Relaxed point defects in CdZnSeS (R3m)

Each is one defect in a periodic cell, named by the atoms that it adds and removes. Nearby atoms may have rearranged, and its site needn't be the most stable one. Unless it was free, the lattice is the bulk crystal's, which may come from another functional.

Sn in place of one Cd atom (Cd11S12Se12SnZn12, charge +2), loosely relaxed in r2SCAN:
48
Lattice="-8.0905 2.3355 -6.7628 -2.0226 -8.1743 -6.7628 -10.1131 1.1678 6.7628" pbc="T T T"
S -10.106 -5.835 -11.19
Zn -10.124 -3.409 -10.348
Se -14.188 -3.48 -7.878
Se -10.091 -3.52 -7.921
Se -6.101 -3.521 -7.873
Se -4.023 -6.994 -7.834
Se -8.071 0.007 -7.841
Cd -12.15 -4.649 -6.792
Cd -16.114 -4.717 -6.694
Cd -8.119 -4.69 -6.713
Cd -14.133 -1.15 -6.743
Cd -10.178 -1.23 -6.735
S -16.144 -4.672 -4.18
S -12.131 -4.68 -4.238
S -8.121 -4.688 -4.193
S -4.068 -4.671 -4.208
S -14.155 -1.163 -4.216
S -10.127 -1.194 -4.226
S -6.075 -1.187 -4.208
S -18.19 -1.134 -4.185
S -12.164 2.337 -4.229
Zn -14.114 -5.859 -3.633
Zn -10.14 -5.855 -3.637
Zn -8.115 -2.352 -3.551
Zn -16.151 -2.315 -3.554
Zn -12.157 -2.348 -3.566
Zn -4.051 -2.343 -3.564
Zn -10.224 1.105 -3.587
Zn -5.998 1.117 -3.588
Zn -14.179 1.159 -3.57
Zn -6.098 -5.855 -3.549
Se -10.064 1.196 -1.172
Se -6.073 1.191 -1.16
Se -10.128 -5.847 -1.062
Se -8.091 -2.379 -1.116
Se -12.13 -2.338 -1.124
Se -4.015 -2.318 -1.13
Se -14.16 1.175 -1.125
Cd -12.091 0.028 -0.042
Cd -8.082 -0.03 -0.033
Cd -4.128 -0.02 0.026
Cd -14.162 -3.403 0.052
Cd -10.126 -3.425 0.066
Cd -16.093 -0.054 0.054
S -12.132 0.005 2.521
S -8.097 0.009 2.522
Zn -10.111 -1.119 3.121
Sn -10.118 1.164 6.64

Sn in place of one Cd atom (Cd11S12Se12SnZn12), relaxed in r2SCAN:
48
Lattice="-8.0905 2.3355 -6.7628 -2.0226 -8.1743 -6.7628 -10.1131 1.1678 6.7628" pbc="T T T"
S -10.172 -5.872 -10.511
Zn -10.144 -3.525 -10.25
Se -3.974 -7.061 -7.994
Se -8.101 0.084 -7.99
Se -14.153 -3.497 -7.919
Se -6.023 -3.481 -7.932
Se -10.08 -3.384 -7.817
Cd -16.191 -4.666 -6.816
Cd -8.063 -4.655 -6.849
Cd -4.062 -4.745 -6.785
Cd -12.106 -4.643 -6.829
Cd -6.136 -1.151 -6.786
Sn -20.047 -4.571 -6.72
Cd -10.095 -1.05 -6.703
S -16.234 -4.675 -4.28
S -12.158 -4.67 -4.295
S -4.048 -4.689 -4.25
S -8.053 -4.643 -4.322
S -18.229 -1.213 -4.279
S -14.16 -1.165 -4.256
S -6.082 -1.165 -4.252
S -10.129 -1.155 -4.191
S -12.125 2.32 -4.191
Zn -10.096 -5.829 -3.783
Zn -14.197 -5.836 -3.689
Zn -6.083 -5.831 -3.595
Zn -12.154 -2.354 -3.596
Zn -4.072 -2.354 -3.588
Zn -16.186 -2.342 -3.614
Zn -8.096 -2.343 -3.592
Zn -14.176 1.167 -3.593
Zn -6.106 1.15 -3.488
Zn -10.153 1.141 -3.399
Se -10.005 -5.779 -1.375
Se -12.158 -2.382 -1.152
Se -8.083 -2.333 -1.153
Se -14.207 1.168 -1.15
Se -4.047 -2.333 -1.141
Se -5.944 1.136 -1.055
Se -10.183 1.125 -0.976
Cd -10.111 -3.519 -0.051
Cd -8.047 0.013 -0.064
Cd -6.071 -3.503 -0.019
Cd -12.25 -0.069 0.007
Cd -3.929 -0.037 0.061
S -12.171 -0.022 2.52
S -8.097 -0.02 2.472
Zn -10.128 -1.201 3.08

Sn in place of one Cd atom (Cd11S12Se12SnZn12, charge +1, atomic moments summing to 0.7 μB), loosely relaxed in r2SCAN:
48
Lattice="-8.0905 2.3355 -6.7628 -2.0226 -8.1743 -6.7628 -10.1131 1.1678 6.7628" pbc="T T T"
S -10.122 -5.84 -10.835
Zn -10.125 -3.46 -10.287
Se -4.037 -7.005 -7.935
Se -14.174 -3.484 -7.888
Se -10.091 -3.472 -7.859
Se -6.061 -3.499 -7.884
Se -8.085 0.004 -7.939
Cd -8.084 -4.67 -6.753
Cd -12.141 -4.648 -6.793
Cd -16.163 -4.684 -6.748
Cd -4.043 -4.65 -6.739
Cd -14.135 -1.155 -6.749
Cd -10.132 -1.158 -6.72
Cd -6.047 -1.177 -6.738
S -12.139 -4.673 -4.254
S -16.196 -4.673 -4.226
S -8.093 -4.671 -4.232
S -4.057 -4.68 -4.218
S -18.206 -1.171 -4.227
S -14.16 -1.165 -4.224
S -10.127 -1.168 -4.206
S -6.076 -1.179 -4.219
S -12.14 2.326 -4.208
Zn -14.156 -5.838 -3.665
Zn -10.123 -5.847 -3.678
Zn -6.088 -5.851 -3.561
Zn -16.174 -2.333 -3.567
Zn -12.154 -2.345 -3.572
Zn -8.111 -2.345 -3.564
Zn -4.057 -2.349 -3.569
Zn -14.176 1.163 -3.575
Zn -10.163 1.14 -3.512
Zn -6.049 1.133 -3.525
Se -10.095 -5.829 -1.195
Se -12.134 -2.351 -1.131
Se -8.081 -2.363 -1.127
Se -4.023 -2.324 -1.127
Se -14.173 1.177 -1.131
Se -10.111 1.168 -1.089
Se -6.029 1.167 -1.097
Sn -12.115 -6.996 -0.046
Cd -10.114 -3.481 0.014
Cd -12.153 -0.007 -0.021
Cd -8.075 -0.022 -0.033
Cd -4.042 -0.023 0.043
S -12.15 0.003 2.517
S -8.097 -0.004 2.508
Zn -10.123 -1.152 3.094
